Relaxed point defects in SiO2 (P6222)

Each is one defect in a periodic cell, named by the atoms that it adds and removes. Nearby atoms may have rearranged, and its site needn't be the most stable one. Unless it was free, the lattice is the bulk crystal's, which may come from another functional.

N in place of one O atom (NO47Si24, atomic moments summing to 0.7 μB), loosely relaxed in r2SCAN:
72
Lattice="-5.0597 -8.7637 0 -10.1195 0 0 0 0 -11.0805" pbc="T T T"
Si -7.503 -8.74 -11.075
Si -10.045 -4.376 -11.075
O -9.11 -5.454 -10.313
O -4.037 -5.454 -10.321
O -6.527 -1.105 -10.348
O -1.503 -1.065 -10.336
O -13.403 -7.988 -10.031
O -8.425 -7.981 -9.979
O -10.964 -3.599 -9.992
O -5.927 -3.647 -9.997
Si -13.931 -6.665 -9.266
Si -8.921 -6.638 -9.225
Si -6.364 -2.281 -9.246
Si -1.298 -2.238 -9.24
N -5.332 -7 -8.564
O -10.323 -6.939 -8.473
O -7.761 -2.53 -8.469
O -2.685 -2.509 -8.455
O -5.229 -1.854 -8.175
O -10.278 -1.797 -8.176
O -12.84 -6.244 -8.141
O -7.841 -6.165 -8.111
Si -11.435 -6.504 -7.379
Si -6.444 -6.509 -7.361
Si -8.894 -2.098 -7.395
Si -3.846 -2.146 -7.388
O -10.975 -5.143 -6.633
O -8.425 -0.756 -6.619
O -3.439 -0.822 -6.553
O -5.979 -5.192 -6.54
O -4.046 -3.391 -6.374
O -11.614 -7.686 -6.285
O -6.609 -7.746 -6.328
O -9.116 -3.288 -6.32
Si -10.037 -4.377 -5.556
Si -12.555 -8.763 -5.528
Si -4.981 -4.41 -5.535
Si -2.476 -0.034 -5.52
O -4.024 -5.461 -4.761
O -9.075 -5.449 -4.816
O -6.561 -1.071 -4.758
O -1.518 -1.089 -4.755
O -13.497 -8.004 -4.452
O -10.968 -3.629 -4.457
O -5.868 -3.599 -4.452
O -8.441 -7.996 -4.444
Si -13.956 -6.656 -3.684
Si -8.888 -6.623 -3.714
Si -11.418 -2.28 -3.68
Si -6.346 -2.263 -3.683
O -10.293 -6.867 -2.952
O -5.241 -6.936 -2.931
O -7.736 -2.566 -2.91
O -2.681 -2.552 -2.882
O -12.834 -6.239 -2.592
O -7.757 -6.188 -2.64
O -10.266 -1.845 -2.629
O -5.215 -1.824 -2.61
Si -11.417 -6.493 -1.852
Si -6.369 -6.485 -1.86
Si -8.878 -2.127 -1.847
Si -3.827 -2.102 -1.826
O -10.993 -5.146 -1.06
O -5.893 -5.132 -1.109
O -8.411 -0.774 -1.092
O -3.383 -0.741 -1.073
O -11.555 -7.727 -0.811
O -6.579 -7.665 -0.774
O -9.097 -3.315 -0.767
O -4.037 -3.286 -0.737
Si -4.978 -4.379 -0.006
Si -7.446 -0.017 -0.033

Pd in place of one Si atom (O48PdSi23, charge -2), loosely relaxed in r2SCAN:
72
Lattice="-5.0597 -8.7637 0 -10.1195 0 0 0 0 -11.0805" pbc="T T T"
Si -7.559 -8.751 -11.076
Si -5.039 -4.401 -11.076
O -8.452 -7.771 -10.168
O -4.234 -5.541 -10.24
O -9.133 -5.202 -10.128
O -11.178 -3.552 -10.13
O -5.836 -3.333 -10.148
O -1.639 -0.954 -10.122
O -14.016 -8.308 -9.685
O -6.109 -0.558 -9.723
Si -13.962 -6.79 -9.212
Si -8.767 -6.502 -9.233
Si -1.405 -2.261 -9.215
Si -6.276 -2.045 -9.193
O -12.517 -6.353 -8.553
O -7.787 -2.404 -8.645
O -2.753 -2.613 -8.375
O -7.474 -6.109 -8.329
O -9.947 -6.951 -8.237
O -10.359 -1.901 -8.165
O -4.913 -6.69 -7.991
O -5.324 -2.152 -7.869
Si -11.343 -6.634 -7.495
Si -8.896 -2.13 -7.517
Si -6.299 -6.443 -7.267
Si -3.864 -2.26 -7.248
O -11.053 -5.277 -6.651
O -9.071 -3.463 -6.603
O -8.51 -0.905 -6.525
O -3.464 -0.873 -6.519
O -11.705 -7.815 -6.441
O -6.687 -7.76 -6.411
O -6.048 -5.199 -6.27
O -3.982 -3.433 -6.141
Si -10.067 -4.388 -5.735
Si -7.606 -8.749 -5.537
Si -7.585 -0.015 -5.538
Si -5.027 -4.371 -5.33
O -9.027 -5.285 -4.872
O -11.109 -3.528 -4.844
O -1.626 -0.972 -4.66
O -13.587 -7.882 -4.572
O -8.531 -7.862 -4.562
O -6.661 -0.977 -4.617
O -4.033 -5.326 -4.492
O -6.027 -3.52 -4.39
Si -8.931 -6.492 -3.8
Si -11.322 -2.293 -3.827
Si -3.86 -6.66 -3.581
Si -6.27 -2.145 -3.558
O -10.403 -6.605 -3.208
O -9.898 -2.067 -3.159
O -5.328 -6.893 -2.944
O -4.835 -1.84 -2.88
O -2.339 -2.631 -2.722
O -7.835 -6.182 -2.646
O -7.412 -2.398 -2.457
O -12.876 -6.383 -2.446
Si -11.366 -6.743 -1.895
Si -6.45 -6.508 -1.854
Si -3.661 -2.244 -1.854
Si -8.896 -1.983 -1.874
O -11.199 -8.244 -1.4
O -8.991 -0.475 -1.376
O -6.069 -5.193 -0.989
O -6.637 -7.793 -0.904
O -10.941 -5.466 -0.915
O -4.026 -3.533 -0.941
O -9.342 -3.248 -0.887
O -3.372 -0.947 -0.947
Si -10.146 -4.367 -0.021
Pd -7.544 -0.011 -0.003

Pd in place of one Si atom (O48PdSi23), loosely relaxed in r2SCAN:
72
Lattice="-5.0597 -8.7637 0 -10.1195 0 0 0 0 -11.0805" pbc="T T T"
Si -2.478 -0.01 -11.074
Si -4.975 -4.594 -11.035
O -6.71 -1.835 -10.712
O -3.99 -5.716 -10.412
O -9.162 -5.327 -10.38
O -1.507 -0.935 -10.174
O -8.513 -7.876 -10.149
O -11.02 -3.51 -10.039
O -5.798 -3.994 -9.765
O -13.338 -8.197 -9.642
Si -8.911 -6.539 -9.331
Si -6.375 -2.555 -9.284
Si -13.876 -6.714 -9.166
Si -1.292 -2.195 -9.182
O -10.255 -6.847 -8.483
O -5.155 -6.958 -8.374
O -7.726 -2.666 -8.406
O -2.68 -2.491 -8.419
O -5.238 -1.815 -8.374
O -7.699 -6.173 -8.324
O -12.784 -6.127 -8.121
O -10.243 -1.868 -8.112
Si -3.933 -2.159 -7.458
Si -6.415 -6.578 -7.425
Si -11.381 -6.462 -7.381
Si -8.842 -2.147 -7.351
O -10.924 -5.132 -6.591
O -8.36 -0.79 -6.613
O -6.771 -7.842 -6.478
O -6.063 -5.315 -6.485
O -4.217 -3.454 -6.542
O -3.601 -0.897 -6.508
O -11.568 -7.697 -6.345
O -9.047 -3.31 -6.239
Si -5.037 -4.455 -5.584
Si -12.498 -8.756 -5.543
Si -10.08 -4.304 -5.49
Si -2.654 -0.005 -5.546
O -4.005 -5.443 -4.827
O -6.518 -1.052 -4.731
O -8.664 -7.878 -4.586
O -9.256 -5.319 -4.551
O -11.1 -3.454 -4.575
O -1.714 -0.934 -4.612
O -13.429 -7.959 -4.482
O -5.872 -3.614 -4.488
Si -13.906 -6.611 -3.725
Si -6.328 -2.286 -3.696
Si -1.354 -2.187 -3.65
Si -8.985 -6.615 -3.633
O -5.173 -6.905 -2.946
O -7.726 -2.62 -2.947
O -2.644 -2.589 -2.759
O -10.296 -6.943 -2.72
O -7.732 -6.297 -2.669
O -12.781 -6.097 -2.677
O -10.222 -1.792 -2.694
O -5.197 -1.901 -2.599
Si -6.354 -6.588 -1.888
Si -8.824 -2.041 -1.904
Si -11.428 -6.208 -1.802
Si -3.858 -2.231 -1.751
O -8.302 -0.553 -1.423
O -10.859 -4.766 -1.316
O -5.981 -5.275 -1.02
O -6.571 -7.85 -0.9
O -3.46 -0.909 -0.91
O -4.114 -3.456 -0.721
O -9.055 -3.045 -0.664
O -11.751 -6.93 -0.374
Pd -12.198 -8.762 -0.002
Si -10.028 -4.178 -0.045

Pd in place of one Si atom (O48PdSi23, charge +2), loosely relaxed in r2SCAN:
72
Lattice="-5.0597 -8.7637 0 -10.1195 0 0 0 0 -11.0805" pbc="T T T"
Pd -12.633 -8.632 -11.037
Si -10.129 -4.359 -11.012
O -8.639 -7.652 -10.355
O -11.07 -3.282 -10.279
O -6.087 -3.326 -10.283
O -14.059 -7.79 -10.155
O -1.754 -0.768 -10.054
O -4.183 -5.147 -10.035
O -9.213 -5.123 -9.932
O -6.41 -0.688 -9.855
Si -8.759 -6.505 -9.223
Si -3.773 -6.421 -9.153
Si -1.351 -2.104 -9.246
Si -6.364 -2.235 -9.146
O -12.374 -6.36 -8.639
O -7.344 -6.272 -8.47
O -2.592 -2.643 -8.352
O -7.756 -2.452 -8.404
O -10.245 -1.707 -8.269
O -5.147 -2 -8.153
O -9.869 -6.956 -8.132
O -4.806 -6.793 -7.986
Si -11.293 -6.675 -7.434
Si -8.988 -2.161 -7.37
Si -6.284 -6.603 -7.301
Si -3.786 -2.329 -7.321
O -11.778 -7.981 -6.627
O -9.335 -3.528 -6.598
O -6.661 -7.949 -6.517
O -11.185 -5.409 -6.434
O -4.127 -3.639 -6.442
O -3.463 -1.056 -6.404
O -6.132 -5.362 -6.28
O -8.599 -1.006 -6.319
Si -10.182 -4.457 -5.589
Si -12.725 -8.709 -5.532
Si -2.51 -0.091 -5.535
Si -5.195 -4.343 -5.439
O -13.633 -7.6 -4.774
O -6.173 -3.251 -4.754
O -9.118 -5.33 -4.738
O -8.499 -7.901 -4.622
O -11.083 -3.569 -4.578
O -1.549 -0.984 -4.597
O -6.761 -0.704 -4.423
O -4.34 -5.12 -4.313
Si -8.661 -6.542 -3.782
Si -11.3 -2.245 -3.676
Si -6.249 -2.042 -3.68
Si -3.756 -6.467 -3.649
O -7.292 -6.176 -3.006
O -9.861 -1.927 -2.965
O -4.787 -1.83 -3.03
O -12.46 -6.093 -2.917
O -9.856 -6.758 -2.69
O -4.798 -6.976 -2.517
O -2.287 -2.515 -2.533
O -7.28 -2.408 -2.457
Si -11.24 -6.477 -1.951
Si -6.245 -6.65 -1.854
Si -8.759 -2.284 -1.851
Si -3.739 -2.237 -1.866
O -11.666 -8.046 -1.436
O -6.785 -7.991 -1.136
O -4.237 -3.574 -1.091
O -9.167 -3.591 -1.003
O -8.893 -0.921 -0.859
O -6.084 -5.457 -0.762
O -3.643 -1.019 -0.803
O -11.062 -5.455 -0.724
Si -7.721 -8.738 -0.048
Si -5.146 -4.373 -0.03

Pd in place of one Si atom (O48PdSi23, charge -4), loosely relaxed in r2SCAN:
72
Lattice="-5.0597 -8.7637 0 -10.1195 0 0 0 0 -11.0805" pbc="T T T"
Si -7.572 -8.691 -11.074
Si -4.977 -4.606 -11.02
O -5.22 -1.72 -11.043
Pd -6.854 -0.477 -10.611
O -4.146 -5.823 -10.364
O -9.147 -5.162 -10.281
O -8.533 -7.741 -10.18
O -11.073 -3.403 -10.214
O -1.676 -0.854 -10.04
O -5.894 -3.892 -9.894
O -13.535 -8.379 -9.614
Si -6.196 -2.266 -9.533
Si -8.919 -6.439 -9.317
Si -13.914 -6.927 -9.208
Si -11.365 -2.172 -9.213
O -10.206 -6.737 -8.395
O -5.026 -1.921 -8.37
O -5.171 -6.952 -8.291
O -7.699 -6.158 -8.269
O -7.491 -2.667 -8.328
O -10.077 -1.871 -8.304
O -12.806 -6.195 -8.206
O -2.461 -2.59 -8.222
Si -8.733 -2.201 -7.451
Si -6.413 -6.581 -7.378
Si -11.452 -6.495 -7.401
Si -3.824 -2.255 -7.403
O -6.772 -7.887 -6.472
O -11.112 -5.206 -6.474
O -4.143 -3.532 -6.458
O -8.425 -0.89 -6.524
O -11.597 -7.792 -6.429
O -6.051 -5.371 -6.364
O -9.214 -3.371 -6.381
O -3.56 -0.975 -6.437
Si -7.476 -0.023 -5.551
Si -5.042 -4.453 -5.486
Si -10.239 -4.254 -5.486
Si -2.672 -0.002 -5.506
O -8.704 -7.739 -4.724
O -6.54 -1.015 -4.686
O -13.457 -7.879 -4.585
O -4.032 -5.39 -4.649
O -11.291 -3.376 -4.632
O -9.347 -5.211 -4.52
O -5.957 -3.558 -4.515
O -1.813 -0.865 -4.463
Si -9.008 -6.547 -3.667
Si -13.855 -6.634 -3.627
Si -6.49 -2.281 -3.645
Si -1.659 -2.231 -3.529
O -7.975 -2.674 -3.142
O -5.155 -6.943 -2.914
O -10.251 -6.977 -2.76
O -7.686 -6.303 -2.758
O -3.023 -2.556 -2.78
O -12.694 -6.184 -2.625
O -10.505 -1.987 -2.582
O -5.448 -1.964 -2.481
Si -8.956 -1.907 -2.009
Si -6.336 -6.556 -1.888
Si -11.358 -6.376 -1.666
O -8.45 -0.473 -1.74
O -10.763 -4.852 -1.355
Si -4.234 -2.12 -1.367
O -5.986 -5.205 -1.091
O -3.256 -0.792 -1.103
O -6.553 -7.724 -0.801
O -9.01 -3.011 -0.753
O -3.946 -3.641 -0.732
O -11.489 -7.147 -0.336
Si -9.999 -4.118 -0.138

Pd in place of one Si atom (O48PdSi23, charge -3, atomic moments summing to 0.9 μB), loosely relaxed in r2SCAN:
72
Lattice="-5.0597 -8.7637 0 -10.1195 0 0 0 0 -11.0805" pbc="T T T"
Si -7.591 -8.706 -11.044
Si -4.96 -4.635 -11.031
Pd -6.951 -0.451 -10.676
O -4.105 -5.837 -10.387
O -9.192 -5.266 -10.301
O -11.068 -3.45 -10.19
O -8.559 -7.829 -10.088
O -1.635 -0.892 -10.092
O -5.867 -3.954 -9.868
Si -6.166 -2.332 -9.595
O -13.465 -8.322 -9.522
Si -8.96 -6.494 -9.282
Si -13.91 -6.871 -9.164
Si -11.368 -2.193 -9.221
O -7.497 -2.601 -8.462
O -10.266 -6.761 -8.376
O -5.036 -1.853 -8.446
O -5.198 -6.928 -8.312
O -10.083 -1.87 -8.314
O -7.744 -6.165 -8.249
O -12.839 -6.105 -8.152
O -2.49 -2.57 -8.246
Si -8.708 -2.161 -7.504
Si -6.445 -6.599 -7.384
Si -11.474 -6.416 -7.361
Si -3.857 -2.236 -7.438
O -8.366 -0.851 -6.593
O -6.777 -7.929 -6.504
O -11.077 -5.107 -6.487
O -4.228 -3.53 -6.532
O -11.633 -7.683 -6.355
O -6.101 -5.396 -6.359
O -9.126 -3.327 -6.406
O -3.586 -0.996 -6.424
Si -12.542 -8.757 -5.552
Si -5.081 -4.46 -5.525
Si -10.157 -4.198 -5.498
Si -2.678 -0.015 -5.513
O -8.695 -7.735 -4.74
O -4.059 -5.396 -4.687
O -6.532 -0.995 -4.708
O -9.273 -5.185 -4.562
O -11.16 -3.319 -4.579
O -13.511 -7.935 -4.545
O -5.978 -3.56 -4.538
O -1.811 -0.853 -4.451
Si -13.901 -6.633 -3.654
Si -9.003 -6.53 -3.702
Si -6.452 -2.261 -3.678
Si -1.558 -2.179 -3.495
O -7.928 -2.587 -3.104
O -5.182 -6.971 -2.911
O -10.288 -6.931 -2.839
O -7.709 -6.294 -2.752
O -2.899 -2.54 -2.704
O -12.746 -6.207 -2.636
O -5.358 -1.959 -2.556
O -10.405 -1.846 -2.545
Si -6.365 -6.56 -1.889
Si -8.898 -1.988 -1.894
Si -11.379 -6.368 -1.718
O -10.835 -4.84 -1.376
Si -4.168 -2.163 -1.442
O -8.319 -0.656 -1.31
O -5.969 -5.213 -1.103
O -3.355 -0.794 -1.023
O -6.616 -7.715 -0.792
O -3.94 -3.634 -0.717
O -8.988 -3.164 -0.748
O -11.458 -7.158 -0.391
Si -10.041 -4.206 -0.124
O -5.404 -1.811 -0.016

Pd in place of one Si atom (O48PdSi23, charge -1, atomic moments summing to 0.9 μB), loosely relaxed in r2SCAN:
72
Lattice="-5.0597 -8.7637 0 -10.1195 0 0 0 0 -11.0805" pbc="T T T"
Si -4.971 -4.685 -10.964
O -6.8 -1.868 -10.608
O -9.171 -5.181 -10.358
O -8.621 -7.759 -10.28
O -4.014 -5.816 -10.325
O -11.058 -3.375 -10.147
O -1.604 -0.808 -10.078
O -5.778 -4.031 -9.72
O -13.086 -8.192 -9.401
Si -8.956 -6.457 -9.379
Si -6.381 -2.582 -9.253
Si -1.281 -2.123 -9.186
Si -13.83 -6.797 -9.068
O -10.281 -6.725 -8.488
O -7.692 -6.228 -8.394
O -5.199 -1.849 -8.375
O -5.152 -7.071 -8.339
O -7.656 -2.767 -8.259
O -2.609 -2.484 -8.348
O -10.166 -1.836 -8.181
O -12.842 -6.057 -7.996
Si -6.422 -6.601 -7.462
Si -11.405 -6.432 -7.353
Si -3.91 -2.161 -7.449
Si -8.82 -2.151 -7.332
O -6.067 -5.279 -6.606
O -8.338 -0.803 -6.581
O -10.965 -5.126 -6.516
O -4.168 -3.451 -6.518
O -3.626 -0.869 -6.519
O -6.808 -7.799 -6.437
O -11.525 -7.715 -6.357
O -9.139 -3.262 -6.197
Si -5.052 -4.474 -5.647
Si -7.394 -0.003 -5.538
Si -2.681 -0.001 -5.537
Si -10.112 -4.293 -5.435
O -4.08 -5.51 -4.891
O -6.47 -1.059 -4.72
O -8.679 -7.894 -4.552
O -9.231 -5.317 -4.562
O -5.901 -3.643 -4.562
O -1.749 -0.969 -4.64
O -13.389 -7.961 -4.492
O -11.124 -3.484 -4.477
Si -13.875 -6.61 -3.748
Si -6.347 -2.34 -3.723
Si -8.967 -6.6 -3.626
Si -1.362 -2.167 -3.615
O -7.784 -2.721 -3.08
O -5.101 -6.922 -2.896
O -12.709 -5.986 -2.828
O -10.253 -6.912 -2.696
O -7.664 -6.27 -2.731
O -2.634 -2.539 -2.685
O -10.211 -1.701 -2.738
O -5.223 -2.047 -2.588
Si -8.769 -1.973 -2.01
Si -6.337 -6.637 -1.893
Si -11.44 -6.177 -1.826
Si -3.897 -2.309 -1.699
O -8.019 -0.579 -1.685
O -10.838 -4.729 -1.356
O -6.662 -7.955 -1.008
O -5.997 -5.387 -0.928
O -3.563 -1.001 -0.805
O -4.106 -3.582 -0.715
O -9.074 -2.944 -0.744
O -11.872 -6.892 -0.476
Si -10.032 -4.077 -0.11
Si -7.642 -8.763 -0.003
Pd -7.161 0.001 -0.003

Pd in place of one Si atom (O48PdSi23, charge +1, atomic moments summing to 0.9 μB), loosely relaxed in r2SCAN:
72
Lattice="-5.0597 -8.7637 0 -10.1195 0 0 0 0 -11.0805" pbc="T T T"
Si -4.969 -4.6 -11.029
O -6.835 -1.752 -10.571
O -3.986 -5.717 -10.358
O -9.148 -5.308 -10.388
O -8.517 -7.849 -10.178
O -1.499 -0.901 -10.167
O -10.982 -3.464 -10.04
O -5.843 -3.973 -9.802
O -13.193 -8.146 -9.507
Si -8.928 -6.531 -9.342
Si -6.395 -2.579 -9.195
Si -1.278 -2.16 -9.175
Si -13.914 -6.684 -9.085
O -10.304 -6.829 -8.535
O -5.207 -6.976 -8.375
O -2.667 -2.48 -8.423
O -7.748 -6.181 -8.297
O -7.741 -2.73 -8.334
O -5.237 -1.836 -8.348
O -10.226 -1.821 -8.109
O -12.821 -6.15 -8.025
Si -6.454 -6.562 -7.409
Si -11.358 -6.458 -7.362
Si -3.908 -2.15 -7.446
Si -8.854 -2.124 -7.309
O -10.893 -5.111 -6.614
O -8.31 -0.76 -6.628
O -6.071 -5.256 -6.544
O -4.177 -3.439 -6.52
O -3.597 -0.862 -6.531
O -6.765 -7.804 -6.426
O -11.503 -7.684 -6.316
O -9.091 -3.234 -6.16
Si -5.024 -4.462 -5.609
Si -12.438 -8.76 -5.54
Si -10.082 -4.306 -5.47
Si -2.645 -0.011 -5.54
O -4.017 -5.513 -4.909
O -6.447 -1.077 -4.766
O -1.707 -0.991 -4.66
O -9.218 -5.338 -4.587
O -8.641 -7.915 -4.542
O -5.833 -3.646 -4.47
O -11.126 -3.536 -4.51
O -13.361 -7.991 -4.45
Si -13.902 -6.629 -3.764
Si -6.303 -2.303 -3.72
Si -1.397 -2.221 -3.662
Si -8.952 -6.615 -3.645
O -7.767 -2.606 -3.056
O -5.154 -6.932 -2.964
O -2.697 -2.59 -2.779
O -10.283 -6.915 -2.743
O -7.715 -6.275 -2.67
O -12.789 -6.033 -2.735
O -10.275 -1.801 -2.692
O -5.253 -1.936 -2.542
Si -8.856 -2.079 -1.989
Si -6.335 -6.602 -1.906
Si -11.435 -6.179 -1.886
Si -3.877 -2.237 -1.735
O -8.154 -0.609 -1.564
O -10.895 -4.78 -1.275
O -5.935 -5.304 -1.026
O -6.562 -7.872 -0.93
O -3.471 -0.916 -0.9
O -4.096 -3.461 -0.69
O -9.034 -3.049 -0.715
O -11.841 -7.011 -0.506
Pd -12.362 -8.755 -0.001
Si -10.018 -4.165 -0.043
Si -2.482 -0.002 -0.004

Cu in place of one Si atom (CuO48Si23, charge -3), loosely relaxed in r2SCAN:
72
Lattice="-5.0597 -8.7637 0 -10.1195 0 0 0 0 -11.0805" pbc="T T T"
Si -4.944 -4.63 -10.969
Cu -12.266 -8.395 -10.9
O -6.146 -1.538 -10.644
O -3.992 -5.797 -10.385
O -9.146 -5.383 -10.325
O -1.617 -1.017 -10.25
O -8.525 -7.965 -10.049
O -10.978 -3.542 -9.988
O -5.729 -3.966 -9.717
O -13.514 -8.395 -9.444
Si -6.216 -2.403 -9.366
Si -8.94 -6.605 -9.286
Si -13.881 -6.897 -9.168
Si -1.277 -2.194 -9.207
O -7.663 -2.525 -8.56
O -10.268 -6.876 -8.415
O -5.223 -6.895 -8.387
O -2.595 -2.524 -8.315
O -7.761 -6.215 -8.227
O -10.215 -1.708 -8.227
O -12.83 -6.162 -8.096
O -5.192 -1.932 -8.135
Si -8.78 -2.004 -7.537
Si -11.429 -6.464 -7.372
Si -6.401 -6.524 -7.398
Si -3.84 -2.189 -7.334
O -10.948 -5.111 -6.615
O -8.339 -0.746 -6.612
O -5.99 -5.237 -6.503
O -9.089 -3.214 -6.479
O -3.49 -0.855 -6.476
O -6.668 -7.773 -6.378
O -11.57 -7.646 -6.259
O -4.035 -3.427 -6.299
Si -9.991 -4.243 -5.64
Si -12.529 -8.716 -5.508
Si -7.613 -8.741 -5.498
Si -5.034 -4.415 -5.493
O -8.911 -5.217 -4.912
O -6.556 -0.993 -4.666
O -8.547 -7.821 -4.552
O -4.097 -5.411 -4.634
O -10.987 -3.48 -4.613
O -1.663 -0.972 -4.59
O -13.519 -7.925 -4.499
O -6.017 -3.567 -4.536
Si -8.904 -6.417 -3.819
Si -6.47 -2.275 -3.655
Si -13.955 -6.649 -3.595
Si -1.41 -2.287 -3.647
O -10.388 -6.445 -3.243
O -7.902 -2.591 -3.003
O -5.275 -6.94 -2.905
O -2.815 -2.687 -2.929
O -7.773 -6.143 -2.687
O -5.307 -2.032 -2.568
O -12.847 -6.223 -2.517
O -10.436 -1.971 -2.543
Si -6.436 -6.544 -1.853
Si -11.329 -6.393 -1.878
Si -3.935 -2.313 -1.777
Si -8.929 -1.958 -1.834
O -8.534 -0.538 -1.375
O -10.986 -4.944 -1.152
O -10.974 -7.616 -0.99
O -6 -5.277 -0.958
O -3.432 -0.971 -1.04
O -6.761 -7.798 -0.901
O -4.051 -3.552 -0.735
O -9.061 -3.181 -0.711
Si -10.038 -4.263 -0.036
Si -2.591 -0.056 -0.025

Cu in place of one Si atom (CuO48Si23, charge -1, atomic moments summing to 1.8 μB), loosely relaxed in r2SCAN:
72
Lattice="-5.0597 -8.7637 0 -10.1195 0 0 0 0 -11.0805" pbc="T T T"
Si -4.971 -4.617 -11.011
O -6.458 -1.549 -10.55
O -3.976 -5.737 -10.404
O -9.152 -5.241 -10.314
O -8.542 -7.796 -10.188
O -11.045 -3.437 -10.121
O -1.6 -0.877 -10.116
O -5.785 -3.947 -9.779
O -13.457 -8.274 -9.67
Si -8.944 -6.499 -9.318
Si -6.319 -2.483 -9.273
Si -13.92 -6.812 -9.191
Si -1.306 -2.17 -9.196
O -10.292 -6.818 -8.488
O -5.238 -6.943 -8.434
O -7.711 -2.647 -8.442
O -2.641 -2.561 -8.374
O -7.763 -6.178 -8.251
O -5.21 -1.914 -8.213
O -10.226 -1.823 -8.173
O -12.85 -6.206 -8.112
Si -11.432 -6.478 -7.392
Si -6.417 -6.529 -7.423
Si -3.861 -2.19 -7.38
Si -8.835 -2.132 -7.405
O -5.991 -5.23 -6.559
O -11.013 -5.133 -6.595
O -3.494 -0.854 -6.55
O -8.362 -0.806 -6.603
O -6.694 -7.76 -6.402
O -11.556 -7.715 -6.344
O -4.08 -3.413 -6.347
O -9.107 -3.313 -6.323
Si -7.635 -8.754 -5.543
Si -5.014 -4.45 -5.536
Si -10.099 -4.316 -5.538
Si -7.425 -0.012 -5.545
O -4.049 -5.489 -4.769
O -6.487 -1.076 -4.76
O -9.196 -5.342 -4.684
O -8.602 -7.904 -4.572
O -11.078 -3.494 -4.553
O -1.651 -0.965 -4.647
O -13.402 -7.982 -4.471
O -5.926 -3.648 -4.468
Si -13.861 -6.648 -3.674
Si -8.919 -6.585 -3.694
Si -6.366 -2.297 -3.693
Si -1.369 -2.217 -3.652
O -7.792 -2.57 -2.987
O -5.104 -6.95 -2.859
O -10.212 -6.89 -2.789
O -7.64 -6.222 -2.775
O -2.707 -2.576 -2.814
O -12.708 -6.11 -2.684
O -5.24 -1.936 -2.589
O -10.295 -1.829 -2.647
Si -6.344 -6.601 -1.889
Si -8.851 -1.957 -1.901
Si -11.356 -6.279 -1.79
Si -3.895 -2.259 -1.753
O -8.366 -0.5 -1.432
O -10.82 -4.81 -1.302
O -6.669 -7.891 -0.975
O -6.01 -5.326 -0.955
O -3.497 -0.965 -0.876
O -4.11 -3.523 -0.766
O -9.013 -3.021 -0.675
O -11.563 -7.175 -0.496
Si -10.008 -4.142 -0.067
Cu -7.298 0 -0.002
Si -2.552 0.001 0.001

Cu in place of one Si atom (CuO48Si23, charge +1, atomic moments summing to 3.6 μB), relaxed in r2SCAN:
72
Lattice="-5.0597 -8.7637 0 -10.1195 0 0 0 0 -11.0805" pbc="T T T"
Si -7.611 -8.746 -11.056
Si -10.162 -4.211 -11.075
Cu -7.582 -0.022 -11.063
O -8.543 -7.585 -10.434
O -11.077 -3.149 -10.286
O -6.399 -1.166 -10.321
O -3.995 -5.408 -10.22
O -5.957 -3.701 -10.093
O -9.378 -5.139 -10.021
O -13.812 -7.975 -9.945
O -1.657 -0.632 -9.876
Si -8.841 -6.483 -9.296
Si -6.365 -2.398 -9.233
Si -1.357 -2.052 -9.165
Si -13.856 -6.557 -9.111
O -7.498 -6.144 -8.455
O -7.805 -2.569 -8.537
O -12.469 -6.289 -8.359
O -2.686 -2.564 -8.395
O -9.962 -7.053 -8.275
O -4.945 -6.716 -8.073
O -5.257 -1.994 -8.139
O -10.287 -1.828 -8.103
Si -11.212 -6.564 -7.373
Si -8.867 -2.096 -7.396
Si -6.377 -6.497 -7.348
Si -3.867 -2.257 -7.339
O -10.832 -5.176 -6.652
O -8.346 -0.746 -6.674
O -6.755 -7.829 -6.521
O -4.102 -3.558 -6.419
O -3.532 -0.961 -6.443
O -11.567 -7.689 -6.276
O -6.182 -5.235 -6.348
O -9.036 -3.259 -6.291
Si -7.691 -8.724 -5.551
Si -10.083 -4.254 -5.564
Si -5.017 -4.504 -5.485
Si -7.423 -0.036 -5.546
O -4.014 -5.598 -4.841
O -11.23 -3.415 -4.781
O -6.49 -1.147 -4.831
O -8.652 -7.742 -4.701
O -9.209 -5.142 -4.535
O -1.711 -0.835 -4.547
O -13.394 -8.088 -4.408
O -5.739 -3.641 -4.33
Si -1.296 -2.177 -3.753
Si -13.956 -6.74 -3.715
Si -8.972 -6.509 -3.714
Si -6.13 -2.218 -3.679
O -9.969 -1.963 -3.05
O -5.262 -7.012 -3.018
O -10.361 -6.817 -2.926
O -4.882 -1.69 -2.795
O -7.779 -6.289 -2.652
O -7.392 -2.446 -2.689
O -12.915 -6.239 -2.562
O -2.392 -2.544 -2.625
Si -8.804 -2.215 -1.977
Si -6.409 -6.734 -1.919
Si -11.481 -6.398 -1.851
Si -3.742 -2.238 -1.781
O -6.647 -8.111 -1.108
O -4.237 -3.597 -1.056
O -11.098 -5.093 -0.99
O -9.104 -3.426 -0.951
O -8.775 -0.855 -1.045
O -5.981 -5.559 -0.89
O -11.51 -7.624 -0.749
O -3.471 -1.129 -0.644
Si -5.043 -4.558 -0.051
